Relaxed structures: P-3m1 Li2CeP2(10-11) on Pnnm In4Se3(100)

2 cells of Li2CeP2(10-11) on 1 of In4Se3(100), with [1-210] along [001]; the film is strained by +2.5% and −1.3% in the plane and −0.3% along its normal. The learned potential PET-MAD placed the film on the substrate, for up to three pairs of terminations. DFT then relaxed up to 6 Å on each side of the interface, with the rest of the substrate held and the rest of the film rigid, and the same atoms of each slab alone.

The interface (14 Ce, 32 In, 28 Li, 28 P and 24 Se atoms), relaxed in r2SCAN+rVV10:
126
Lattice="4.0851 0 0 0 15.4445 0 0 0 60.48" pbc="T T F"
In 0.001 13.409 7.158
In 4.079 6.59 8.731
Se 2.028 3.209 8.953
Se 2.044 14.851 8.968
In 4.074 11.01 9.138
Se 2.03 9.062 9.152
In 4.078 1.325 9.257
In 2.036 3.204 11.592
Se 4.08 6.543 11.656
In 2.035 8.256 11.718
Se 4.084 11.859 11.79
Se 4.079 1.42 11.909
In 2.048 14.245 12.001
In 2.043 10.613 13.191
In 2.043 4.832 13.823
In 2.043 1.142 14.812
Se 0 3.529 15.228
In 2.043 7.186 15.286
Se 0 8.857 15.435
Se 0 13.946 15.374
In 2.043 12.189 15.497
In 0 4.466 17.703
Se 2.043 1.134 17.765
Se 2.043 6.223 17.827
In 0 14.908 17.914
Se 2.043 11.251 17.972
In 0 8.864 18.389
In 0 12.554 19.377
In 0 2.89 20.009
In 0 6.58 20.998
Se 2.043 4.193 21.414
In 0 0.536 21.472
Se 2.043 9.221 21.56
Se 2.043 14.31 21.622
In 0 10.978 21.683
In 2.043 3.256 23.889
Se 0 1.499 24.013
Se 0 6.588 23.951
In 2.043 8.259 24.1
Se 0 11.915 24.158
In 2.043 14.302 24.575
In 2.043 10.613 25.563
In 2.043 4.832 26.195
In 2.04 0.934 27.279
Se 4.084 3.494 27.548
In 2.041 7.19 27.677
In 2.04 12.245 27.782
Se 4.083 13.975 27.82
Se 4.084 8.881 27.881
In 4.084 4.504 29.988
Se 2.041 6.207 30.181
Se 2.038 11.421 30.337
Se 2.038 0.499 30.729
In 4.081 9.291 30.756
In 4.081 13.548 30.803
In 4.081 2.111 31.498
Li 2.035 11.882 32.964
Li 4.075 4.432 33.35
P 4.077 13.383 33.501
P 2.033 5.729 33.657
Ce 4.076 7.628 33.832
Ce 2.034 15.316 33.806
P 4.077 1.963 34.057
P 2.034 9.585 34.096
Li 4.076 11.021 34.703
Li 2.034 3.388 34.757
Li 2.033 5.995 36.127
Li 4.076 13.673 36.105
P 4.076 7.439 36.645
P 2.034 15.131 36.612
Ce 2.033 9.388 36.946
Ce 4.076 1.644 36.972
P 4.076 11.352 37.248
P 2.034 3.599 37.26
Li 4.075 5.08 37.847
Li 2.033 12.791 37.853
Li 4.077 7.692 39.197
Li 2.035 15.414 39.197
P 4.079 1.415 39.782
P 2.037 9.137 39.782
Ce 2.032 3.377 40.089
Ce 4.074 11.099 40.089
P 4.073 5.343 40.401
P 2.03 13.065 40.401
Li 2.033 6.791 40.986
Li 4.076 14.513 40.986
Li 4.077 1.717 42.34
Li 2.035 9.439 42.34
P 2.037 3.162 42.925
P 4.079 10.884 42.925
Ce 4.074 5.124 43.232
Ce 2.032 12.846 43.232
P 2.03 7.089 43.544
P 4.073 14.812 43.544
Li 2.033 0.816 44.129
Li 4.076 8.538 44.129
Li 2.035 3.464 45.482
Li 4.077 11.186 45.482
P 4.079 4.909 46.067
P 2.037 12.631 46.067
Ce 2.032 6.871 46.374
Ce 4.074 14.593 46.374
P 2.03 1.114 46.686
P 4.073 8.836 46.686
Li 4.076 2.563 47.271
Li 2.033 10.285 47.271
Li 4.077 5.211 48.625
Li 2.035 12.933 48.625
P 2.034 6.669 49.207
P 4.077 14.391 49.207
Ce 2.034 0.901 49.51
Ce 4.077 8.623 49.51
P 4.074 2.876 49.794
P 2.032 10.598 49.794
Li 2.032 4.335 50.385
Li 4.074 12.057 50.385
Li 2.028 6.966 51.748
Li 4.071 14.689 51.748
P 2.034 0.737 52.365
P 4.077 8.46 52.365
Ce 4.078 2.706 52.572
Ce 2.035 10.428 52.572
P 2.028 4.561 52.932
P 4.071 12.283 52.932
Li 4.07 6.003 53.379
Li 2.027 13.725 53.379

The strained slab of P-3m1 Li2CeP2(10-11) alone (14 Ce, 28 Li and 28 P atoms), relaxed in r2SCAN+rVV10:
70
Lattice="4.0851 0 0 0 15.4445 0 0 0 33.6" pbc="T T F"
Li 4.075 4.236 6.633
Li 2.033 11.96 6.633
P 2.033 5.682 7.086
P 4.076 13.404 7.086
Ce 4.076 7.546 7.435
Ce 2.034 15.269 7.435
P 4.076 1.795 7.671
P 2.033 9.517 7.671
Li 2.034 3.287 8.265
Li 4.076 11.008 8.265
Li 2.034 5.911 9.624
Li 4.077 13.633 9.624
P 4.076 7.382 10.204
P 2.034 15.104 10.203
Ce 4.076 1.631 10.507
Ce 2.034 9.354 10.508
P 2.033 3.581 10.822
P 4.076 11.303 10.822
Li 4.076 5.05 11.408
Li 2.033 12.772 11.408
Li 4.078 7.691 12.755
Li 2.035 15.413 12.755
P 4.08 1.414 13.34
P 2.037 9.136 13.34
Ce 2.032 3.376 13.647
Ce 4.075 11.098 13.647
P 4.074 5.342 13.959
P 2.031 13.064 13.959
Li 2.034 6.79 14.544
Li 4.076 14.513 14.544
Li 4.078 1.716 15.898
Li 2.035 9.438 15.898
P 2.037 3.161 16.483
P 4.08 10.883 16.483
Ce 4.075 5.123 16.79
Ce 2.032 12.845 16.79
P 2.031 7.089 17.102
P 4.074 14.811 17.102
Li 2.034 0.815 17.687
Li 4.076 8.537 17.687
Li 2.035 3.463 19.04
Li 4.078 11.185 19.04
P 4.08 4.908 19.626
P 2.037 12.63 19.626
Ce 2.032 6.87 19.933
Ce 4.075 14.592 19.933
P 2.031 1.114 20.244
P 4.074 8.836 20.244
Li 4.076 2.562 20.83
Li 2.034 10.284 20.83
Li 4.078 5.21 22.183
Li 2.035 12.932 22.183
P 2.035 6.668 22.765
P 4.077 14.391 22.765
Ce 2.035 0.901 23.068
Ce 4.077 8.623 23.068
P 4.075 2.876 23.353
P 2.032 10.598 23.353
Li 2.032 4.334 23.943
Li 4.075 12.056 23.943
Li 2.029 6.966 25.306
Li 4.071 14.688 25.306
P 2.035 0.737 25.924
P 4.077 8.459 25.924
Ce 4.078 2.705 26.13
Ce 2.036 10.428 26.13
P 2.029 4.56 26.49
P 4.071 12.282 26.49
Li 4.07 6.002 26.938
Li 2.028 13.724 26.938

The interface (14 Ce, 32 In, 28 Li, 28 P and 24 Se atoms), relaxed in r2SCAN+rVV10:
126
Lattice="4.0851 0 0 0 15.4445 0 0 0 60.48" pbc="T T F"
In 4.083 2.963 7.304
In 0.004 6.456 8.617
In 4.072 0.344 9
Se 2.039 4.082 9.103
Se 2.059 9.951 9.156
Se 2.018 13.797 9.288
In 0.016 11.685 9.703
Se 0.003 6.847 11.506
In 2.045 8.531 11.516
Se 4.079 1.472 11.645
In 2.037 3.255 11.592
Se 4.083 12.156 12.266
In 2.038 14.531 12.288
In 2.043 10.613 13.319
In 2.043 4.832 13.951
In 2.043 1.142 14.939
Se 0 3.529 15.356
In 2.043 7.186 15.414
Se 0 13.946 15.502
Se 0 8.857 15.563
In 2.043 12.189 15.625
In 0 4.466 17.831
Se 2.043 1.134 17.893
Se 2.043 6.223 17.954
In 0 14.908 18.042
Se 2.043 11.251 18.1
In 0 8.864 18.517
In 0 12.554 19.505
In 0 2.89 20.137
In 0 6.58 21.125
Se 2.043 4.193 21.542
In 0 0.536 21.6
Se 2.043 9.221 21.688
Se 2.043 14.31 21.749
In 0 10.978 21.811
In 2.043 3.256 24.017
Se 0 1.499 24.14
Se 0 6.588 24.079
In 2.043 8.259 24.228
Se 0 11.915 24.286
In 2.043 14.302 24.703
In 2.043 10.613 25.691
In 2.043 4.832 26.323
In 2.379 1.145 27.205
Se 0.007 3.67 27.706
In 1.788 7.235 27.689
In 2.021 12.294 27.908
Se 3.849 8.921 28.098
Se 4.084 13.957 28.113
Se 2.574 1.338 30.148
Se 1.836 10.97 30.323
Se 1.638 6.547 30.408
In 0.508 3.716 30.534
In 3.641 8.34 30.727
In 0.582 15.218 30.952
In 3.935 12.424 31.503
Li 3.036 2.226 32.735
Li 1.34 10.012 32.861
P 3.372 8.612 33.232
P 1.015 0.848 33.488
Ce 1.235 6.468 33.557
Ce 3.107 14.408 33.842
P 3.228 4.586 33.906
P 1.118 12.339 33.958
Li 1.129 3.15 34.561
Li 3.222 10.904 34.561
Li 3.229 8.233 35.883
Li 1.076 0.529 36.036
P 1.173 6.795 36.365
P 3.131 14.512 36.567
Ce 3.197 4.827 36.774
Ce 1.099 12.507 36.825
P 1.141 2.872 37.096
P 3.158 10.54 37.076
Li 3.161 1.428 37.717
Li 1.135 9.091 37.684
Li 1.131 6.491 39.042
Li 3.173 14.214 39.042
P 3.175 5.046 39.627
P 1.133 12.769 39.627
Ce 1.128 3.084 39.934
Ce 3.17 10.806 39.934
P 3.169 1.119 40.246
P 1.127 8.841 40.246
Li 3.172 7.392 40.831
Li 1.129 15.114 40.831
Li 3.173 4.744 42.185
Li 1.131 12.467 42.185
P 1.133 3.299 42.77
P 3.175 11.022 42.77
Ce 3.17 1.337 43.077
Ce 1.128 9.059 43.077
P 3.169 7.094 43.389
P 1.127 14.816 43.389
Li 1.129 5.645 43.974
Li 3.172 13.367 43.974
Li 1.131 2.998 45.327
Li 3.173 10.72 45.327
P 3.175 1.552 45.912
P 1.133 9.274 45.912
Ce 3.17 7.312 46.219
Ce 1.128 15.035 46.219
P 1.127 5.347 46.531
P 3.169 13.069 46.531
Li 3.172 3.898 47.116
Li 1.129 11.62 47.116
Li 3.173 1.25 48.47
Li 1.131 8.973 48.47
P 3.173 7.514 49.052
P 1.13 15.236 49.052
Ce 1.13 5.56 49.355
Ce 3.173 13.282 49.355
P 3.17 3.585 49.639
P 1.128 11.307 49.639
Li 1.128 2.126 50.23
Li 3.17 9.849 50.23
Li 3.167 7.217 51.593
Li 1.124 14.939 51.593
P 1.131 5.724 52.21
P 3.173 13.446 52.21
Ce 3.174 3.755 52.417
Ce 1.131 11.477 52.417
P 1.124 1.9 52.777
P 3.167 9.623 52.777
Li 3.166 0.458 53.225
Li 1.123 8.181 53.225

The interface (14 Ce, 32 In, 28 Li, 28 P and 24 Se atoms), relaxed in r2SCAN+rVV10:
126
Lattice="4.0851 0 0 0 15.4445 0 0 0 60.48" pbc="T T F"
Se 0.017 1.39 7.56
Se 3.998 6.529 7.999
Se 4.065 11.855 8.053
In 2.03 2.575 8.647
In 1.953 8.13 8.645
In 2.807 14.406 8.842
In 2.02 10.866 9.392
In 2.531 5.054 9.894
In 2.159 1.52 11.452
Se 0.1 3.612 11.703
In 2.009 7.137 11.755
Se 0.01 13.979 11.812
Se 4.075 8.81 11.92
In 2.043 12.162 11.89
In 0 4.466 14.141
Se 2.043 1.134 14.203
Se 2.043 6.223 14.264
Se 2.043 11.251 14.41
In 0 14.908 14.352
In 0 8.864 14.826
In 0 12.554 15.815
In 0 2.89 16.447
In 0 6.58 17.435
In 0 0.536 17.91
Se 2.043 4.193 17.852
Se 2.043 9.221 17.997
In 0 10.978 18.121
Se 2.043 14.31 18.059
In 2.043 3.256 20.327
Se 0 6.588 20.389
Se 0 1.499 20.45
In 2.043 8.259 20.538
Se 0 11.915 20.596
In 2.043 14.302 21.012
In 2.043 10.613 22.001
In 2.043 4.832 22.633
In 2.043 1.142 23.621
Se 0 3.529 24.038
In 2.043 7.186 24.096
Se 0 8.857 24.245
Se 0 13.946 24.183
In 2.043 12.189 24.307
In 0.013 4.463 26.473
Se 2.011 1.088 26.599
Se 2.068 6.245 26.59
Se 2.115 11.29 26.831
In 4.053 14.882 26.783
In 0.04 9.009 27.107
In 0.128 12.539 28.346
In 3.953 3.223 28.919
In 0.515 6.816 29.326
Se 1.895 4.573 30.144
Se 2.47 8.85 30.279
In 3.208 1.21 30.616
In 0.476 10.626 30.55
Se 1.208 14.941 30.7
Li 0.997 3.948 32.394
Li 2.834 11.9 32.801
P 3.08 2.407 33.012
P 0.763 10.486 33.126
Ce 2.851 8.383 33.276
Ce 1.026 0.491 33.468
P 0.835 6.464 33.638
P 3.036 14.078 33.887
Li 2.938 4.952 34.206
Li 0.916 12.68 34.448
Li 3.006 2.271 35.641
Li 0.851 10.047 35.67
P 2.906 8.582 36.139
P 0.954 0.854 36.268
Ce 0.879 6.621 36.495
Ce 2.983 14.338 36.622
P 2.939 4.655 36.809
P 0.924 12.349 36.909
Li 0.917 3.195 37.433
Li 2.945 10.897 37.46
Li 0.911 0.568 38.804
Li 2.954 8.29 38.804
P 0.913 6.845 39.389
P 2.956 14.567 39.389
Ce 2.951 4.883 39.696
Ce 0.908 12.605 39.696
P 0.907 2.917 40.008
P 2.95 10.639 40.008
Li 2.953 1.469 40.594
Li 0.91 9.191 40.594
Li 0.911 6.543 41.947
Li 2.954 14.265 41.947
P 2.956 5.098 42.532
P 0.913 12.82 42.532
Ce 0.908 3.136 42.839
Ce 2.951 10.858 42.839
P 2.95 1.17 43.151
P 0.907 8.893 43.151
Li 2.953 7.444 43.736
Li 0.91 15.166 43.736
Li 2.954 4.796 45.089
Li 0.911 12.518 45.089
P 0.913 3.351 45.675
P 2.956 11.073 45.675
Ce 2.951 1.389 45.982
Ce 0.908 9.111 45.982
P 2.95 7.145 46.293
P 0.907 14.868 46.293
Li 0.91 5.697 46.879
Li 2.953 13.419 46.879
Li 0.911 3.049 48.232
Li 2.954 10.771 48.232
P 2.954 1.591 48.814
P 0.911 9.313 48.814
Ce 2.954 7.358 49.117
Ce 0.911 15.081 49.117
P 0.909 5.383 49.402
P 2.951 13.106 49.402
Li 2.951 3.925 49.992
Li 0.908 11.647 49.992
Li 2.948 1.293 51.356
Li 0.905 9.016 51.356
P 2.954 7.522 51.973
P 0.911 15.245 51.973
Ce 0.912 5.553 52.179
Ce 2.955 13.276 52.179
P 2.947 3.699 52.539
P 0.905 11.421 52.539
Li 0.904 2.257 52.987
Li 2.947 9.979 52.987
